Relaxed structures from a DFT study of SiMe3(NEt2) adsorbed on bare Mo(110)

They can include metastable forms and reference structures, such as a clean host or a free molecule. Learned potentials proposed many of the starting structures, and made any amorphous part.

A slab (C7H19Mo64NSi), relaxed in r2SCAN+rVV10 with the first 32 atoms held:
92
Lattice="10.8912 0 0 -3.6304 10.2683 0 0 0 28" pbc="T T F"
Mo 0.908 1.284 5
Mo 3.63 1.284 5
Mo 6.353 1.284 5
Mo 9.076 1.284 5
Mo 0 3.851 5
Mo 2.723 3.851 5
Mo 5.446 3.851 5
Mo 8.168 3.851 5
Mo -0.908 6.418 5
Mo 1.815 6.418 5
Mo 4.538 6.418 5
Mo 7.261 6.418 5
Mo -1.815 8.985 5
Mo 0.908 8.985 5
Mo 3.63 8.985 5
Mo 6.353 8.985 5
Mo 0 0 7.223
Mo 2.723 0 7.223
Mo 5.446 0 7.223
Mo 8.168 0 7.223
Mo -0.908 2.567 7.223
Mo 1.815 2.567 7.223
Mo 4.538 2.567 7.223
Mo 7.261 2.567 7.223
Mo -1.815 5.134 7.223
Mo 0.908 5.134 7.223
Mo 3.63 5.134 7.223
Mo 6.353 5.134 7.223
Mo -2.723 7.701 7.223
Mo 0 7.701 7.223
Mo 2.723 7.701 7.223
Mo 5.446 7.701 7.223
Mo 6.353 1.284 9.448
Mo 8.168 3.85 9.448
Mo -0.91 6.419 9.445
Mo 7.261 6.413 9.448
Mo 3.628 8.987 9.45
Mo 0.909 1.285 9.459
Mo 3.633 1.286 9.454
Mo 9.075 1.282 9.457
Mo 2.727 3.849 9.464
Mo -0.001 3.853 9.452
Mo 5.431 3.862 9.465
Mo 1.829 6.409 9.464
Mo 4.532 6.414 9.46
Mo -1.814 8.986 9.454
Mo 0.913 8.982 9.451
Mo 6.354 8.984 9.46
Mo 8.171 0.012 11.591
Mo 10.887 0.001 11.592
Mo 1.805 2.55 11.583
Mo 4.548 2.562 11.595
Mo 7.275 2.564 11.576
Mo 9.968 2.561 11.586
Mo 0.88 5.135 11.559
Mo 6.359 5.147 11.58
Mo 9.067 5.136 11.583
Mo -2.707 7.698 11.594
Mo -0.023 7.711 11.581
Mo 2.709 7.706 11.598
Mo 5.475 7.719 11.555
Mo -0.902 10.254 11.591
Mo 1.816 10.267 11.576
Mo 3.635 5.108 11.706
H 2.282 7.191 13.657
H 2.191 2.872 13.846
H 1.136 5.274 13.886
H 4.072 7.295 13.9
H 4.323 2.556 14.067
H 6.364 6.021 14.166
N 3.206 5.416 14.269
C 3.14 6.902 14.321
H 6 2.93 14.482
C 1.865 4.879 14.627
C 1.743 3.375 14.72
C 4.971 2.986 14.844
H 0.689 3.099 14.768
C 6.017 5.858 15.195
Si 4.531 4.745 15.312
H 2.748 8.675 15.418
H 2.249 2.958 15.592
H 1.536 5.309 15.582
H 5.854 6.843 15.637
C 2.869 7.613 15.642
H 4.88 2.317 15.707
H 6.844 5.384 15.732
H 1.954 7.274 16.13
H 3.7 7.513 16.34
C 3.982 4.707 17.109
H 3.114 4.07 17.284
H 3.763 5.691 17.522
H 4.807 4.285 17.693

A slab (C7H19Mo64NSi), relaxed in r2SCAN+rVV10 with the first 32 atoms held:
92
Lattice="10.8912 0 0 -3.6304 10.2683 0 0 0 28" pbc="T T F"
Mo 0.908 1.284 5
Mo 3.63 1.284 5
Mo 6.353 1.284 5
Mo 9.076 1.284 5
Mo 0 3.851 5
Mo 2.723 3.851 5
Mo 5.446 3.851 5
Mo 8.168 3.851 5
Mo -0.908 6.418 5
Mo 1.815 6.418 5
Mo 4.538 6.418 5
Mo 7.261 6.418 5
Mo -1.815 8.985 5
Mo 0.908 8.985 5
Mo 3.63 8.985 5
Mo 6.353 8.985 5
Mo 0 0 7.223
Mo 2.723 0 7.223
Mo 5.446 0 7.223
Mo 8.168 0 7.223
Mo -0.908 2.567 7.223
Mo 1.815 2.567 7.223
Mo 4.538 2.567 7.223
Mo 7.261 2.567 7.223
Mo -1.815 5.134 7.223
Mo 0.908 5.134 7.223
Mo 3.63 5.134 7.223
Mo 6.353 5.134 7.223
Mo -2.723 7.701 7.223
Mo 0 7.701 7.223
Mo 2.723 7.701 7.223
Mo 5.446 7.701 7.223
Mo 9.074 1.284 9.447
Mo 1.814 6.417 9.447
Mo 4.535 6.416 9.449
Mo 3.633 8.982 9.445
Mo 0.91 1.287 9.455
Mo 3.626 1.288 9.458
Mo 6.337 1.293 9.461
Mo 0.004 3.848 9.451
Mo 2.735 3.837 9.473
Mo 5.442 3.846 9.464
Mo 8.171 3.847 9.451
Mo -0.911 6.416 9.455
Mo 7.26 6.415 9.459
Mo -1.813 8.985 9.458
Mo 0.91 8.986 9.45
Mo 6.356 8.984 9.458
Mo 7.277 2.549 11.593
Mo 1.804 2.557 11.61
Mo 9.98 2.563 11.574
Mo -1.807 5.136 11.595
Mo 0.889 5.143 11.571
Mo 3.621 5.152 11.589
Mo 6.374 5.162 11.56
Mo -2.719 7.703 11.597
Mo 0 7.688 11.594
Mo 2.72 7.711 11.575
Mo 5.447 7.711 11.59
Mo -0.913 10.246 11.572
Mo 4.549 10.247 11.575
Mo 1.807 10.252 11.559
Mo 7.249 10.259 11.588
Mo 4.549 2.584 11.701
H 7.019 2.878 13.733
H 3.255 4.818 13.755
H 6.36 1.226 13.999
H 2.036 3.017 14
H 5.857 4.711 14.095
H 1.678 1.288 14.228
H 0.628 9.94 14.241
C 6.391 2.238 14.407
N 5.023 2.807 14.357
C 2.085 2.18 14.716
C 3.819 5.014 14.688
H 4.023 6.083 14.747
C 5.112 4.236 14.756
C 4.249 0.064 15.265
Si 3.826 1.874 15.336
H 8.138 1.804 15.538
H 1.402 2.446 15.528
H 3.117 4.75 15.481
C 7.145 2.214 15.733
H 1.58 10.094 15.725
H 5.511 4.316 15.775
H -0.154 9.776 15.804
H 7.277 3.205 16.167
H 6.657 1.57 16.465
C 3.886 2.419 17.132
H 3.613 3.466 17.274
H 4.859 2.261 17.598
H 3.158 1.821 17.688

A slab (C7H19Mo64NSi), relaxed in r2SCAN+rVV10 with the first 32 atoms held:
92
Lattice="10.8912 0 0 -3.6304 10.2683 0 0 0 28" pbc="T T F"
Mo 0.908 1.284 5
Mo 3.63 1.284 5
Mo 6.353 1.284 5
Mo 9.076 1.284 5
Mo 0 3.851 5
Mo 2.723 3.851 5
Mo 5.446 3.851 5
Mo 8.168 3.851 5
Mo -0.908 6.418 5
Mo 1.815 6.418 5
Mo 4.538 6.418 5
Mo 7.261 6.418 5
Mo -1.815 8.985 5
Mo 0.908 8.985 5
Mo 3.63 8.985 5
Mo 6.353 8.985 5
Mo 0 0 7.223
Mo 2.723 0 7.223
Mo 5.446 0 7.223
Mo 8.168 0 7.223
Mo -0.908 2.567 7.223
Mo 1.815 2.567 7.223
Mo 4.538 2.567 7.223
Mo 7.261 2.567 7.223
Mo -1.815 5.134 7.223
Mo 0.908 5.134 7.223
Mo 3.63 5.134 7.223
Mo 6.353 5.134 7.223
Mo -2.723 7.701 7.223
Mo 0 7.701 7.223
Mo 2.723 7.701 7.223
Mo 5.446 7.701 7.223
Mo 9.076 1.284 9.448
Mo 0.001 3.85 9.448
Mo -0.905 6.415 9.449
Mo 3.633 8.983 9.445
Mo 6.353 8.989 9.448
Mo 0.921 1.272 9.466
Mo 3.626 1.285 9.465
Mo 6.354 1.28 9.451
Mo 2.72 3.848 9.455
Mo 5.444 3.849 9.459
Mo 8.169 3.852 9.456
Mo 1.81 6.42 9.451
Mo 4.537 6.416 9.456
Mo 7.26 6.418 9.46
Mo -1.809 8.989 9.459
Mo 0.894 8.993 9.464
Mo 1.805 2.573 11.602
Mo 4.551 2.585 11.579
Mo 7.277 2.572 11.585
Mo 9.967 2.571 11.574
Mo 0.906 5.138 11.575
Mo 3.626 5.149 11.591
Mo 6.358 5.133 11.592
Mo 9.074 5.122 11.591
Mo 0.013 7.694 11.595
Mo 2.744 7.691 11.583
Mo 5.429 7.703 11.594
Mo 8.14 7.683 11.555
Mo 1.841 10.265 11.561
Mo 4.545 10.266 11.582
Mo 7.254 10.255 11.582
Mo 2.721 0.025 11.701
H 0.352 8.189 13.697
H 4.242 2.256 13.86
H -1.438 8.159 13.917
H 1.564 10.083 13.892
H 2.13 2.619 13.976
H 7.202 9.521 14.119
C -0.499 8.522 14.346
N -0.509 10.008 14.271
H 0.435 2.366 14.436
C 4.479 0.231 14.634
C 4.655 1.73 14.736
H 5.718 1.965 14.796
C 1.467 2.252 14.776
C -3.355 9.703 15.149
Si 1.808 0.481 15.279
H -0.191 6.756 15.483
H 4.157 2.16 15.607
H 1.624 2.941 15.613
H 7.646 8.724 15.621
H 1.161 10.055 15.587
C -0.277 7.826 15.685
H 6.719 10.227 15.655
H 0.639 8.141 16.185
H -1.117 7.97 16.363
C 2.312 0.518 17.09
H 3.236 1.07 17.274
H -1.21 9.797 17.533
H 1.519 1.036 17.639

A slab (C7H19Mo64NSi), relaxed in r2SCAN+rVV10 with the first 32 atoms held:
92
Lattice="10.8912 0 0 -3.6304 10.2683 0 0 0 28" pbc="T T F"
Mo 0.908 1.284 5
Mo 3.63 1.284 5
Mo 6.353 1.284 5
Mo 9.076 1.284 5
Mo 0 3.851 5
Mo 2.723 3.851 5
Mo 5.446 3.851 5
Mo 8.168 3.851 5
Mo -0.908 6.418 5
Mo 1.815 6.418 5
Mo 4.538 6.418 5
Mo 7.261 6.418 5
Mo -1.815 8.985 5
Mo 0.908 8.985 5
Mo 3.63 8.985 5
Mo 6.353 8.985 5
Mo 0 0 7.223
Mo 2.723 0 7.223
Mo 5.446 0 7.223
Mo 8.168 0 7.223
Mo -0.908 2.567 7.223
Mo 1.815 2.567 7.223
Mo 4.538 2.567 7.223
Mo 7.261 2.567 7.223
Mo -1.815 5.134 7.223
Mo 0.908 5.134 7.223
Mo 3.63 5.134 7.223
Mo 6.353 5.134 7.223
Mo -2.723 7.701 7.223
Mo 0 7.701 7.223
Mo 2.723 7.701 7.223
Mo 5.446 7.701 7.223
Mo 6.356 1.28 9.441
Mo -0.909 6.419 9.443
Mo 0.908 8.985 9.446
Mo 3.629 8.984 9.447
Mo 0.908 1.286 9.46
Mo 3.626 1.29 9.458
Mo 9.077 1.285 9.452
Mo 0.006 3.849 9.456
Mo 2.722 3.847 9.463
Mo 5.432 3.861 9.467
Mo 8.163 3.855 9.451
Mo 1.831 6.408 9.458
Mo 4.535 6.408 9.458
Mo 7.263 6.414 9.455
Mo -1.815 8.984 9.458
Mo 6.354 8.987 9.46
Mo 8.161 0.013 11.596
Mo 1.803 2.556 11.642
Mo 4.548 2.552 11.563
Mo 7.279 2.555 11.575
Mo 9.967 2.567 11.581
Mo -1.815 5.138 11.585
Mo 6.372 5.128 11.599
Mo 0.898 5.153 11.561
Mo -2.71 7.706 11.589
Mo -0.007 7.709 11.582
Mo 2.733 7.714 11.571
Mo 5.447 7.735 11.56
Mo -0.908 10.247 11.577
Mo 1.823 10.252 11.574
Mo 7.257 10.261 11.59
Mo 3.611 5.13 11.707
H 5.92 4.741 13.805
H 5.479 6.48 13.81
H 2.27 1.932 13.867
H 5.291 2.233 13.859
H 1.358 3.49 13.919
H 1.198 5.872 13.974
H 3.343 7.189 14.22
N 3.919 5.174 14.293
C 5.363 5.531 14.357
C 1.998 2.805 14.497
C 4.989 2.429 14.903
C 3.134 6.314 14.857
C 1.639 6.1 14.954
Si 3.564 3.607 15.131
H 4.688 1.457 15.306
H 1.372 2.399 15.297
H 1.171 7.028 15.288
H 5.9 2.74 15.419
H 7.07 6.037 15.512
H 1.356 5.309 15.649
C 6.05 5.699 15.708
H 3.514 6.559 15.856
H 6.111 4.769 16.271
H 5.566 6.455 16.328
C 3.376 3.874 16.981
H 2.51 4.478 17.254
H 3.241 2.892 17.442
H 4.256 4.328 17.436

A slab (C7H19Mo64NSi), relaxed in rev-vdW-DF2 with the first 32 atoms held:
92
Lattice="10.9054 0 0 -3.6351 10.2817 0 0 0 28.0364" pbc="T T F"
Mo 0.909 1.286 5.007
Mo 3.635 1.286 5.007
Mo 6.361 1.286 5.007
Mo 9.088 1.286 5.007
Mo 0 3.856 5.007
Mo 2.727 3.856 5.007
Mo 5.453 3.856 5.007
Mo 8.179 3.856 5.007
Mo -0.909 6.426 5.007
Mo 1.817 6.426 5.007
Mo 4.544 6.426 5.007
Mo 7.27 6.426 5.007
Mo -1.817 8.997 5.007
Mo 0.909 8.997 5.007
Mo 3.635 8.997 5.007
Mo 6.361 8.997 5.007
Mo 0 0 7.232
Mo 2.727 0 7.232
Mo 5.453 0 7.232
Mo 8.179 0 7.232
Mo -0.909 2.57 7.232
Mo 1.817 2.57 7.232
Mo 4.544 2.57 7.232
Mo 7.27 2.57 7.232
Mo -1.817 5.141 7.232
Mo 0.909 5.141 7.232
Mo 3.635 5.141 7.232
Mo 6.361 5.141 7.232
Mo -2.727 7.711 7.232
Mo 0 7.711 7.232
Mo 2.727 7.711 7.232
Mo 5.453 7.711 7.232
Mo 0.911 1.288 9.469
Mo 3.636 1.285 9.463
Mo 6.362 1.285 9.458
Mo 9.087 1.282 9.468
Mo -0.001 3.857 9.464
Mo 2.73 3.856 9.474
Mo 5.437 3.869 9.474
Mo 8.179 3.854 9.459
Mo -0.912 6.427 9.455
Mo 1.833 6.416 9.476
Mo 4.536 6.422 9.473
Mo 7.272 6.423 9.458
Mo -1.818 8.998 9.463
Mo 0.914 8.994 9.461
Mo 3.634 9 9.461
Mo 6.363 8.996 9.468
Mo 5.452 0.005 11.591
Mo 8.181 0.01 11.605
Mo 10.903 0.002 11.606
Mo 1.812 2.555 11.601
Mo 4.548 2.569 11.597
Mo 7.281 2.568 11.592
Mo 9.983 2.564 11.601
Mo 0.882 5.136 11.57
Mo 9.076 5.142 11.598
Mo 6.363 5.151 11.591
Mo -2.712 7.708 11.607
Mo -0.026 7.72 11.591
Mo 2.713 7.712 11.61
Mo 5.483 7.729 11.572
Mo -0.903 10.269 11.604
Mo 3.646 5.115 11.737
H 2.18 7.191 13.623
H 2.288 2.885 13.889
H 1.125 5.231 13.92
H 3.975 7.402 13.908
H 4.492 2.663 14.24
H 6.316 6.29 14.246
N 3.191 5.482 14.314
C 3.047 6.967 14.32
H 6.151 3.206 14.55
C 1.874 4.881 14.677
H 0.779 3.04 14.841
C 1.825 3.369 14.777
C 5.135 3.181 14.974
C 5.964 6.141 15.284
Si 4.554 4.918 15.401
H 2.542 8.766 15.351
H 1.516 5.306 15.633
C 2.696 7.708 15.613
H 2.363 2.976 15.652
H 5.721 7.13 15.7
H 5.157 2.55 15.879
H 6.817 5.736 15.854
H 1.767 7.345 16.075
H 3.505 7.659 16.353
C 3.964 4.876 17.195
H 3.148 4.16 17.366
H 3.642 5.854 17.576
H 4.815 4.546 17.813

A slab (C7H19Mo64NSi), relaxed in vdW-DF2 with the first 32 atoms held:
92
Lattice="11.1831 0 0 -3.7277 10.5435 0 0 0 28.7504" pbc="T T F"
Mo 0.932 1.318 5.134
Mo 3.727 1.318 5.134
Mo 6.523 1.318 5.134
Mo 9.319 1.318 5.134
Mo 0 3.954 5.134
Mo 2.796 3.954 5.134
Mo 5.592 3.954 5.134
Mo 8.387 3.954 5.134
Mo -0.932 6.59 5.134
Mo 1.864 6.59 5.134
Mo 4.66 6.59 5.134
Mo 7.456 6.59 5.134
Mo -1.864 9.226 5.134
Mo 0.932 9.226 5.134
Mo 3.727 9.226 5.134
Mo 6.523 9.226 5.134
Mo 0 0 7.417
Mo 2.796 0 7.417
Mo 5.592 0 7.417
Mo 8.387 0 7.417
Mo -0.932 2.636 7.417
Mo 1.864 2.636 7.417
Mo 4.66 2.636 7.417
Mo 7.456 2.636 7.417
Mo -1.864 5.272 7.417
Mo 0.932 5.272 7.417
Mo 3.727 5.272 7.417
Mo 6.523 5.272 7.417
Mo -2.796 7.907 7.417
Mo 0 7.907 7.417
Mo 2.796 7.907 7.417
Mo 5.592 7.907 7.417
Mo 0.933 1.32 9.713
Mo 3.728 1.318 9.71
Mo 6.524 1.317 9.708
Mo 9.319 1.315 9.712
Mo 0 3.957 9.711
Mo 2.798 3.955 9.714
Mo 5.591 3.954 9.709
Mo 8.389 3.952 9.708
Mo -0.935 6.591 9.707
Mo 1.867 6.59 9.712
Mo 4.655 6.588 9.713
Mo 7.456 6.588 9.708
Mo -1.865 9.227 9.71
Mo 0.933 9.225 9.709
Mo 3.725 9.224 9.712
Mo 6.523 9.224 9.712
Mo -0.001 0.001 11.903
Mo 5.591 0.005 11.894
Mo 8.39 0.005 11.9
Mo 1.859 2.63 11.898
Mo 4.663 2.63 11.895
Mo 7.458 2.636 11.897
Mo 10.248 2.633 11.901
Mo 0.921 5.269 11.885
Mo 3.732 5.261 11.909
Mo 6.529 5.274 11.891
Mo 9.316 5.272 11.898
Mo -2.792 7.908 11.902
Mo -0.012 7.91 11.892
Mo 2.788 7.912 11.907
Mo 5.604 7.914 11.885
Mo -0.932 10.54 11.901
H 2.577 7.486 14.423
H 5.296 3.49 14.878
H 2.224 3.372 14.952
H 1.257 5.73 14.965
H 4.226 7.651 15.02
H 6.373 6.479 15.22
C 3.224 7.338 15.313
N 3.243 5.888 15.616
H 0.697 3.541 15.829
C 1.753 3.821 15.831
C 1.865 5.352 15.801
C 5.127 3.505 15.96
H 2.74 9.314 16.066
H 4.394 2.732 16.196
C 6.112 6.379 16.278
H 6.071 3.225 16.442
C 2.703 8.28 16.422
Si 4.626 5.237 16.54
H 2.208 3.388 16.724
H 1.402 5.752 16.717
H 5.96 7.383 16.684
H 1.669 8.058 16.694
H 6.981 5.948 16.786
H 3.319 8.207 17.322
C 4.224 5.16 18.397
H 3.349 4.537 18.603
H 4.023 6.155 18.803
H 5.065 4.736 18.956
